Relaxed surfaces of VCrTeO6 (P42nm)

Miller indices refer to the conventional cell with roughly a = 4.6 Å, c = 9.1 Å. A slab's termination, or an adsorbate's site, needn't be the most stable one. Unless it was free, the lattice is the bulk crystal's, which may come from another functional.

A (110) slab with O2H added as an adsorbate (Cr12HO74Te12V12, net moment 1 μB), relaxed in r2SCAN+U with the first 36 atoms held:
111
Lattice="6.4699 0 0 0 18.1809 0 0 0 23.641" pbc="T T F"
O 6.453 4.724 6.1
O 6.454 7.641 6.092
O 0.008 13.813 6.101
O 0.007 16.73 6.091
O 0.013 1.539 6.194
O 6.449 10.63 6.195
V 0.015 0.16 7.137
V 6.446 9.251 7.138
Te 3.246 1.484 7.239
Te 3.215 10.575 7.239
Cr 6.462 3.22 7.333
O 4.516 3.307 7.296
O 1.951 3.367 7.275
O 1.974 6.119 7.286
O 4.459 6.105 7.269
Te 6.46 6.179 7.276
O 1.963 9.076 7.301
O 4.473 9.061 7.297
Cr 6.469 12.31 7.335
O 1.945 12.396 7.298
O 4.509 12.457 7.277
O 2.002 15.194 7.269
O 4.487 15.209 7.288
Te 0.002 15.27 7.276
O 1.989 18.151 7.297
O 4.498 18.166 7.3
V 3.23 4.547 7.505
Cr 3.217 7.571 7.451
V 3.231 13.638 7.506
Cr 3.244 16.661 7.451
O 0.017 1.602 8.646
O 6.456 4.714 8.62
O 6.45 7.605 8.594
O 6.445 10.692 8.648
O 0.006 13.805 8.621
O 0.012 16.695 8.594
O 3.232 1.628 9.18
O 3.229 10.705 9.177
O 3.218 7.588 9.346
O 3.246 16.715 9.329
O 3.233 4.63 9.367
O 3.23 13.724 9.358
Cr 6.451 7.644 10.532
O 5.184 9.199 10.548
O 1.272 0.103 10.556
O 5.214 0.113 10.578
V 3.237 0.151 10.562
Te 0.013 1.595 10.554
O 1.262 3.075 10.575
Cr 3.238 3.069 10.621
O 5.212 3.054 10.586
V 6.457 4.658 10.552
Te 3.217 6.121 10.631
O 1.301 6.164 10.58
O 5.134 6.163 10.582
O 1.249 9.206 10.56
V 3.221 9.217 10.551
Te 6.447 10.682 10.566
O 1.252 12.142 10.577
Cr 3.218 12.13 10.569
O 5.191 12.161 10.571
V 0.003 13.741 10.567
O 1.339 15.247 10.567
O 5.149 15.249 10.576
Te 3.245 15.256 10.569
Cr 0.011 16.728 10.568
O 3.219 7.645 11.811
O 3.223 13.724 11.784
O 3.239 16.714 11.807
O 3.194 1.592 11.949
O 3.227 4.655 11.857
O 3.241 10.699 11.953
O 0.06 1.585 12.486
O 6.448 4.715 12.535
O 6.434 7.672 12.495
O 6.415 10.692 12.499
O 0.02 13.803 12.523
O 0.033 16.692 12.549
O 4.515 3.193 13.643
V 3.233 13.665 13.636
Cr 6.447 3.138 13.726
O 1.909 6.131 13.722
Te 6.441 6.239 13.735
Cr 3.198 7.59 13.679
Cr 3.261 16.682 13.687
O 4.526 0.001 13.816
O 1.955 3.377 13.846
O 4.478 6.118 13.806
O 4.457 9.043 13.85
O 1.941 9.096 13.845
Cr 0.002 12.312 13.807
O 1.944 12.338 13.814
O 4.507 15.223 13.844
Te 3.294 1.513 13.892
Te 3.192 10.597 13.888
O 4.5 12.506 13.884
O 2.025 15.188 13.891
Te 0.009 15.266 13.865
O 2.005 18.135 13.853
V 0.056 0.141 13.998
V 6.415 9.275 13.999
V 3.195 4.576 14.069
O 0.022 1.547 14.924
O 6.446 7.605 15.014
O 6.415 10.631 14.963
O 0.029 13.81 15.041
O 6.432 4.713 15.051
O 0.021 16.725 15.052
H 5.606 4.727 15.581
O 3.821 4.186 15.748
O 2.85 5.179 15.746

A (110) slab with O2H added as an adsorbate (Cr12HO74Te12V12, net moment 1 μB), relaxed in r2SCAN+U with the first 36 atoms held:
111
Lattice="6.4699 0 0 0 18.1809 0 0 0 23.641" pbc="T T F"
O 6.453 4.724 6.1
O 6.454 7.641 6.092
O 0.008 13.813 6.101
O 0.007 16.73 6.091
O 0.013 1.539 6.194
O 6.449 10.63 6.195
V 0.015 0.16 7.137
V 6.446 9.251 7.138
Te 3.246 1.484 7.239
Te 3.215 10.575 7.239
Cr 6.462 3.22 7.333
O 4.516 3.307 7.296
O 1.951 3.367 7.275
O 1.974 6.119 7.286
O 4.459 6.105 7.269
Te 6.46 6.179 7.276
O 1.963 9.076 7.301
O 4.473 9.061 7.297
Cr 6.469 12.31 7.335
O 1.945 12.396 7.298
O 4.509 12.457 7.277
O 2.002 15.194 7.269
O 4.487 15.209 7.288
Te 0.002 15.27 7.276
O 1.989 18.151 7.297
O 4.498 18.166 7.3
V 3.23 4.547 7.505
Cr 3.217 7.571 7.451
V 3.231 13.638 7.506
Cr 3.244 16.661 7.451
O 0.017 1.602 8.646
O 6.456 4.714 8.62
O 6.45 7.605 8.594
O 6.445 10.692 8.648
O 0.006 13.805 8.621
O 0.012 16.695 8.594
O 3.231 1.624 9.18
O 3.233 10.705 9.177
O 3.226 7.598 9.341
O 3.24 16.714 9.328
O 3.233 4.633 9.36
O 3.232 13.726 9.358
V 3.239 0.147 10.55
O 1.272 0.11 10.572
O 5.209 0.109 10.569
Te 0.005 1.599 10.561
O 1.264 3.069 10.577
Cr 3.237 3.075 10.597
O 5.207 3.062 10.574
V 6.463 4.66 10.559
Te 3.226 6.132 10.616
O 1.314 6.162 10.569
O 5.137 6.164 10.574
Cr 6.459 7.637 10.553
O 1.255 9.203 10.563
V 3.225 9.221 10.555
O 5.19 9.196 10.564
Te 6.454 10.681 10.568
O 1.256 12.147 10.571
Cr 3.223 12.131 10.569
O 5.195 12.16 10.573
V 0.001 13.741 10.567
O 1.336 15.249 10.57
Te 3.242 15.254 10.569
O 5.146 15.253 10.576
Cr 0.009 16.73 10.567
O 3.235 4.65 11.83
O 3.219 7.641 11.808
O 3.225 13.726 11.785
O 3.234 16.72 11.806
O 3.236 1.609 11.95
O 3.234 10.702 11.956
O 0.003 1.604 12.492
O 6.464 4.722 12.513
O 6.466 7.632 12.526
O 6.442 10.695 12.496
O 0.013 13.808 12.52
O 0.021 16.702 12.549
V 3.229 13.64 13.635
Cr 3.219 7.584 13.676
Cr 3.243 16.652 13.684
Cr 6.465 3.215 13.764
O 1.943 3.356 13.811
O 4.512 3.363 13.805
O 1.968 6.12 13.802
O 4.474 6.13 13.809
Te 6.463 6.204 13.812
O 4.475 9.057 13.836
Cr 0.003 12.312 13.806
O 1.945 12.374 13.842
O 4.49 15.217 13.845
O 4.491 18.157 13.84
Te 3.234 1.465 13.866
V 3.224 4.558 13.949
O 1.963 9.088 13.851
Te 3.216 10.58 13.892
O 4.51 12.484 13.865
O 2.005 15.19 13.883
Te 0.001 15.27 13.862
O 1.984 18.156 13.852
V 0.003 0.159 14.002
V 6.442 9.262 14.001
O 6.465 1.557 14.927
O 6.444 4.735 15.017
O 6.462 7.632 15.03
O 6.434 10.634 14.95
O 0.01 13.819 15.041
O 0.006 16.736 15.046
O 3.279 4.654 15.719
H 5.186 4.708 15.948
O 4.37 4.686 16.555

A (110) slab with O2H added as an adsorbate (Cr12HO74Te12V12, net moment 1 μB), relaxed in r2SCAN+U with the first 36 atoms held:
111
Lattice="6.4699 0 0 0 18.1809 0 0 0 23.641" pbc="T T F"
O 6.453 4.724 6.1
O 6.454 7.641 6.092
O 0.008 13.813 6.101
O 0.007 16.73 6.091
O 0.013 1.539 6.194
O 6.449 10.63 6.195
V 0.015 0.16 7.137
V 6.446 9.251 7.138
Te 3.246 1.484 7.239
Te 3.215 10.575 7.239
Cr 6.462 3.22 7.333
O 4.516 3.307 7.296
O 1.951 3.367 7.275
O 1.974 6.119 7.286
O 4.459 6.105 7.269
Te 6.46 6.179 7.276
O 1.963 9.076 7.301
O 4.473 9.061 7.297
Cr 6.469 12.31 7.335
O 1.945 12.396 7.298
O 4.509 12.457 7.277
O 2.002 15.194 7.269
O 4.487 15.209 7.288
Te 0.002 15.27 7.276
O 1.989 18.151 7.297
O 4.498 18.166 7.3
V 3.23 4.547 7.505
Cr 3.217 7.571 7.451
V 3.231 13.638 7.506
Cr 3.244 16.661 7.451
O 0.017 1.602 8.646
O 6.456 4.714 8.62
O 6.45 7.605 8.594
O 6.445 10.692 8.648
O 0.006 13.805 8.621
O 0.012 16.695 8.594
O 3.229 1.623 9.18
O 3.234 10.706 9.178
O 3.229 7.602 9.338
O 3.234 16.713 9.328
O 3.233 4.634 9.358
O 3.23 13.726 9.358
O 1.268 0.108 10.574
V 3.236 0.146 10.552
O 5.204 0.108 10.563
Te 0.002 1.597 10.565
O 1.263 3.067 10.577
Cr 3.235 3.071 10.593
O 5.205 3.063 10.571
V 6.465 4.656 10.561
Te 3.227 6.136 10.606
O 1.317 6.162 10.566
O 5.137 6.161 10.573
Cr 6.462 7.634 10.561
O 1.259 9.2 10.562
V 3.227 9.224 10.554
O 5.194 9.197 10.572
Te 6.459 10.68 10.569
O 1.259 12.15 10.571
Cr 3.227 12.131 10.57
O 5.197 12.156 10.575
V 6.468 13.741 10.567
O 1.331 15.249 10.575
Te 3.236 15.255 10.569
O 5.14 15.251 10.572
Cr 0.002 16.73 10.568
O 3.229 4.652 11.82
O 3.222 7.643 11.8
O 3.231 13.725 11.785
O 3.234 16.722 11.806
O 3.237 1.607 11.947
O 3.228 10.704 11.96
O 6.463 1.603 12.492
O 6.469 4.717 12.507
O 0.007 7.619 12.539
O 6.462 10.694 12.496
O 6.467 13.807 12.522
O 0 16.7 12.55
V 3.229 13.635 13.632
Cr 3.23 7.588 13.666
Cr 3.231 16.651 13.684
Cr 6.455 3.229 13.777
O 1.953 3.343 13.803
O 4.494 3.369 13.794
O 1.994 6.12 13.806
O 4.47 6.132 13.785
Te 6.457 6.185 13.837
O 4.487 9.07 13.842
Cr 6.465 12.312 13.806
O 4.487 18.152 13.847
Te 3.24 1.466 13.868
V 3.215 4.563 13.898
O 1.974 9.077 13.85
Te 3.23 10.579 13.894
O 1.946 12.426 13.856
O 4.514 12.437 13.858
O 1.989 15.2 13.867
O 4.475 15.204 13.863
Te 6.466 15.271 13.865
O 1.98 18.16 13.857
V 6.466 0.162 14.006
V 6.464 9.254 14.001
O 6.446 1.555 14.935
O 6.461 10.629 14.949
O 6.459 4.724 15.011
O 0.001 7.631 15.039
O 6.466 13.817 15.042
O 6.469 16.735 15.05
O 3.261 4.7 15.707
O 3.313 3.446 16.358
H 3.815 3.678 17.155

A (110) slab with O2H added as an adsorbate (Cr12HO74Te12V12, net moment 1 μB), relaxed in r2SCAN+U with the first 36 atoms held:
111
Lattice="6.4699 0 0 0 18.1809 0 0 0 23.641" pbc="T T F"
O 6.453 4.724 6.1
O 6.454 7.641 6.092
O 0.008 13.813 6.101
O 0.007 16.73 6.091
O 0.013 1.539 6.194
O 6.449 10.63 6.195
V 0.015 0.16 7.137
V 6.446 9.251 7.138
Te 3.246 1.484 7.239
Te 3.215 10.575 7.239
Cr 6.462 3.22 7.333
O 4.516 3.307 7.296
O 1.951 3.367 7.275
O 1.974 6.119 7.286
O 4.459 6.105 7.269
Te 6.46 6.179 7.276
O 1.963 9.076 7.301
O 4.473 9.061 7.297
Cr 6.469 12.31 7.335
O 1.945 12.396 7.298
O 4.509 12.457 7.277
O 2.002 15.194 7.269
O 4.487 15.209 7.288
Te 0.002 15.27 7.276
O 1.989 18.151 7.297
O 4.498 18.166 7.3
V 3.23 4.547 7.505
Cr 3.217 7.571 7.451
V 3.231 13.638 7.506
Cr 3.244 16.661 7.451
O 0.017 1.602 8.646
O 6.456 4.714 8.62
O 6.45 7.605 8.594
O 6.445 10.692 8.648
O 0.006 13.805 8.621
O 0.012 16.695 8.594
O 3.238 1.631 9.181
O 3.236 10.709 9.179
O 3.232 7.594 9.342
O 3.25 16.717 9.327
O 3.24 4.626 9.371
O 3.237 13.724 9.358
O 1.276 0.096 10.541
V 3.226 9.221 10.548
Cr 0.015 16.724 10.55
O 5.216 0.104 10.568
V 3.241 0.158 10.566
Te 0.016 1.583 10.554
O 5.218 3.042 10.599
O 1.266 3.056 10.582
Cr 3.239 3.06 10.631
V 6.466 4.65 10.562
Te 3.222 6.125 10.623
O 1.31 6.163 10.557
O 5.137 6.158 10.594
Cr 6.46 7.637 10.554
O 1.257 9.207 10.56
O 5.192 9.201 10.569
Te 6.456 10.682 10.569
O 1.259 12.149 10.569
Cr 3.225 12.136 10.573
O 5.197 12.163 10.576
V 0.006 13.739 10.555
O 1.341 15.244 10.552
O 5.151 15.248 10.578
Te 3.246 15.258 10.562
O 3.21 7.655 11.799
O 3.226 13.74 11.793
O 3.229 16.72 11.794
O 3.203 4.663 11.862
O 3.195 1.584 11.955
O 3.236 10.71 11.958
O 0.065 1.536 12.5
O 0.046 4.702 12.508
O 0.016 7.647 12.524
O 6.448 10.708 12.501
O 0.031 13.809 12.517
O 0.058 16.682 12.524
O 4.541 3.181 13.558
V 3.239 13.682 13.649
Cr 0.025 3.176 13.737
O 4.511 6.15 13.715
Cr 3.227 7.598 13.663
Cr 3.267 16.745 13.659
O 4.609 18.169 13.727
O 2.007 3.224 13.85
Te 0.001 6.197 13.795
O 1.952 6.15 13.765
O 4.479 9.067 13.837
Cr 0.016 12.322 13.814
Te 0.018 15.273 13.825
O 1.927 18.171 13.813
Te 3.322 1.652 13.914
O 1.974 9.102 13.872
Te 3.223 10.593 13.888
O 1.957 12.401 13.852
O 4.52 12.536 13.879
O 2.021 15.251 13.908
O 4.513 15.28 13.854
V 0.055 0.134 13.981
V 3.251 4.656 14.005
V 6.446 9.258 14.002
O 6.461 1.495 14.93
O 6.438 10.643 14.945
O 6.376 4.718 15.002
O 6.449 7.627 15.023
O 0.026 13.86 15.044
O 0.013 16.817 15.006
H 4.957 4.595 15.713
O 3.044 5.219 15.726
O 4.016 4.189 15.854

A (110) slab with O2H added as an adsorbate (Cr12HO74Te12V12, net moment 1 μB), relaxed in r2SCAN+U with the first 36 atoms held:
111
Lattice="6.4699 0 0 0 18.1809 0 0 0 23.641" pbc="T T F"
O 6.453 4.724 6.1
O 6.454 7.641 6.092
O 0.008 13.813 6.101
O 0.007 16.73 6.091
O 0.013 1.539 6.194
O 6.449 10.63 6.195
V 0.015 0.16 7.137
V 6.446 9.251 7.138
Te 3.246 1.484 7.239
Te 3.215 10.575 7.239
Cr 6.462 3.22 7.333
O 4.516 3.307 7.296
O 1.951 3.367 7.275
O 1.974 6.119 7.286
O 4.459 6.105 7.269
Te 6.46 6.179 7.276
O 1.963 9.076 7.301
O 4.473 9.061 7.297
Cr 6.469 12.31 7.335
O 1.945 12.396 7.298
O 4.509 12.457 7.277
O 2.002 15.194 7.269
O 4.487 15.209 7.288
Te 0.002 15.27 7.276
O 1.989 18.151 7.297
O 4.498 18.166 7.3
V 3.23 4.547 7.505
Cr 3.217 7.571 7.451
V 3.231 13.638 7.506
Cr 3.244 16.661 7.451
O 0.017 1.602 8.646
O 6.456 4.714 8.62
O 6.45 7.605 8.594
O 6.445 10.692 8.648
O 0.006 13.805 8.621
O 0.012 16.695 8.594
O 3.224 1.622 9.183
O 3.231 10.71 9.18
O 3.221 7.603 9.335
O 3.231 16.721 9.33
O 3.226 4.635 9.369
O 3.227 13.724 9.359
O 1.265 0.1 10.569
O 5.202 0.1 10.555
V 3.233 0.161 10.579
Te 6.469 1.58 10.559
O 1.258 3.046 10.592
O 5.203 3.038 10.575
Cr 3.233 3.051 10.607
V 6.459 4.639 10.552
O 1.31 6.157 10.578
Te 3.222 6.153 10.618
O 5.134 6.156 10.568
Cr 6.453 7.64 10.553
O 1.256 9.204 10.56
V 3.227 9.223 10.555
O 5.192 9.206 10.558
Te 6.46 10.681 10.572
Cr 3.228 12.135 10.576
O 1.259 12.152 10.576
O 5.198 12.159 10.575
V 6.467 13.738 10.557
O 1.328 15.247 10.572
O 5.139 15.247 10.562
Te 3.234 15.257 10.564
Cr 6.469 16.723 10.552
O 3.243 4.634 11.827
O 3.243 7.674 11.803
O 3.232 13.741 11.795
O 3.236 16.724 11.796
O 3.236 1.611 11.983
O 3.236 10.704 11.966
O 6.453 1.544 12.509
O 6.428 4.655 12.476
O 6.428 7.66 12.516
O 6.459 10.701 12.505
O 6.461 13.806 12.519
O 6.457 16.685 12.526
O 1.92 6.117 13.506
O 4.507 6.127 13.636
Cr 3.206 7.527 13.728
V 3.228 13.651 13.652
Cr 3.225 16.733 13.662
O 1.963 3.228 13.799
O 4.471 3.239 13.836
Cr 6.453 3.199 13.778
V 3.209 4.669 13.821
Te 6.451 6.169 13.752
Cr 6.461 12.319 13.82
Te 6.462 15.271 13.826
O 1.891 18.177 13.768
O 4.557 18.178 13.78
Te 3.22 1.629 13.949
O 4.478 9.047 13.899
O 1.971 9.065 13.854
Te 3.238 10.545 13.892
O 1.941 12.477 13.878
O 4.516 12.463 13.877
O 1.977 15.266 13.878
O 4.474 15.263 13.883
V 6.458 0.138 13.984
V 6.468 9.237 14.003
O 6.463 1.488 14.944
O 6.46 10.622 14.945
O 0.01 4.736 14.963
O 0.081 7.58 15.013
O 6.461 13.861 15.049
O 6.462 16.824 15.004
O 3.087 5.247 15.585
O 3.012 6.677 15.739
H 2.074 6.79 15.997
